Relaxed structures: Sb2Te3 on Bi2Te3

In the stack, the two sheets are strained by up to about 3% to share a cell.

The stack (Bi14Sb14Te42), relaxed in r2SCAN+rVV10:
70
Lattice="11.4217 0 0 -5.7108 9.8915 0 0 0 32.5124" pbc="T T F"
Te 11.421 -0.001 6.96
Te 7.342 1.413 6.96
Te 3.263 2.826 6.959
Te -0.818 4.239 6.957
Te 6.528 5.652 6.959
Te 2.449 7.064 6.957
Te -1.631 8.482 6.958
Bi 4.895 0.937 8.696
Bi 0.817 2.36 8.701
Bi 8.162 3.771 8.696
Bi 4.073 5.184 8.699
Bi 0.001 6.592 8.703
Bi -4.078 8.005 8.7
Bi 3.261 9.419 8.7
Te 2.447 0.471 10.781
Te 9.787 1.885 10.779
Te 5.71 3.296 10.788
Te 1.629 4.707 10.766
Te -2.448 6.128 10.773
Te 4.896 7.534 10.779
Te 0.822 8.95 10.773
Bi -0.004 0.005 12.832
Bi 6.525 5.641 12.849
Bi -1.621 8.479 12.849
Bi 7.339 1.418 12.858
Bi 3.27 2.827 12.856
Bi -0.82 4.243 12.861
Bi 2.443 7.061 12.858
Te 4.887 0.957 14.614
Te 0.788 2.364 14.591
Te 8.165 3.766 14.62
Te 4.089 5.176 14.614
Te 0.005 6.597 14.626
Te -4.058 8.02 14.561
Te 3.255 9.389 14.59
Te 6.015 3.464 18.134
Te -1.322 4.871 18.14
Te 2.746 6.311 18.147
Te -0.506 9.106 18.147
Te 9.29 0.674 18.171
Te 1.979 2.045 18.17
Te 6.812 7.69 18.201
Sb 4.39 1.588 19.836
Sb 8.469 2.998 19.833
Sb 1.123 4.417 19.84
Sb 5.204 5.817 19.848
Sb 1.935 8.64 19.842
Sb 0.307 0.174 19.87
Sb -2.125 7.232 19.851
Te 6.841 1.113 21.836
Te -0.505 2.526 21.82
Te 3.57 3.933 21.828
Te 7.649 5.354 21.828
Te 0.311 6.764 21.81
Te 4.39 8.179 21.819
Te -2.953 9.588 21.82
Sb 9.28 0.642 23.799
Sb 1.943 2.054 23.801
Sb 6.022 3.464 23.795
Sb -1.328 4.879 23.809
Sb 2.762 6.29 23.808
Sb 6.837 7.706 23.799
Sb -0.504 9.127 23.803
Te 0.311 0.171 25.477
Te 4.39 1.58 25.478
Te 8.471 2.999 25.479
Te 1.126 4.411 25.476
Te 5.2 5.824 25.477
Te -2.138 7.232 25.477
Te 1.942 8.648 25.477
